Relaxed surfaces of GaTe (C2/m)

Miller indices refer to the conventional cell with roughly a = 17.2 Å, b = 4.0 Å, c = 10.4 Å, beta = 104.4°. A slab's termination, or an adsorbate's site, needn't be the most stable one. Unless it was free, the lattice is the bulk crystal's, which may come from another functional.

A (20-1) slab (12 Ga and 12 Te atoms), relaxed in r2SCAN+rVV10:
24
Lattice="4.0493 0 0 2.0246 11.7531 0 0 0 26.8211" pbc="T T F"
Te 4.05 5.388 6.914
Te 2.026 1.732 7.652
Te 2.025 9.024 7.763
Ga 2.025 4.314 8.261
Ga 4.049 7.475 8.539
Ga 4.05 1.15 9.29
Ga 2.025 10.578 9.946
Ga 2.025 4.265 10.68
Ga 4.05 7.406 10.958
Te 4.05 2.723 11.463
Te 4.049 9.983 11.583
Te 2.025 6.342 12.306
Te 2.024 0.95 14.515
Te 2.025 9.062 15.238
Te 4.048 4.569 15.359
Ga 2.024 11.639 15.863
Ga 2.024 3.027 16.141
Ga 4.049 8.467 16.875
Ga 4.048 6.142 17.531
Ga 2.024 11.57 18.282
Ga 2.024 2.978 18.56
Te 4.049 10.021 19.058
Te 2.024 5.56 19.169
Te 4.049 1.904 19.908

A (20-1) slab (18 Ga and 18 Te atoms), relaxed in r2SCAN+rVV10 with the first 14 atoms held:
36
Lattice="4.0493 0 0 2.0246 11.7531 0 0 0 34.011" pbc="T T F"
Te 2.025 6.354 12.501
Te 2.025 0.938 14.32
Te 2.025 9.068 15.069
Te 4.049 4.537 15.184
Ga 2.025 11.645 15.656
Ga 2.025 2.996 15.941
Ga 4.049 8.462 16.682
Ga 4.049 6.122 17.329
Ga 2.025 11.587 18.07
Ga 2.025 2.939 18.355
Te 4.049 10.047 18.827
Te 2.025 5.515 18.942
Te 4.049 1.893 19.691
Te 2.025 8.23 21.51
Te 4.049 5.399 7.024
Te 2.025 1.767 7.747
Te 2.024 8.997 7.876
Ga 2.025 4.346 8.381
Ga 4.049 7.458 8.681
Ga 4.05 1.165 9.373
Ga 2.025 10.587 10.022
Ga 2.025 4.317 10.806
Ga 4.049 7.389 11.111
Te 4.05 2.75 11.534
Te 4.049 9.986 11.651
Te 4.049 4.597 22.36
Te 2.024 0.08 22.477
Ga 4.049 7.195 22.9
Ga 2.024 10.267 23.205
Ga 2.025 3.996 23.989
Ga 2.024 1.665 24.638
Ga 4.049 7.125 25.33
Ga 2.025 10.238 25.63
Te 2.025 5.587 26.135
Te 4.049 1.064 26.264
Te 4.049 9.185 26.987
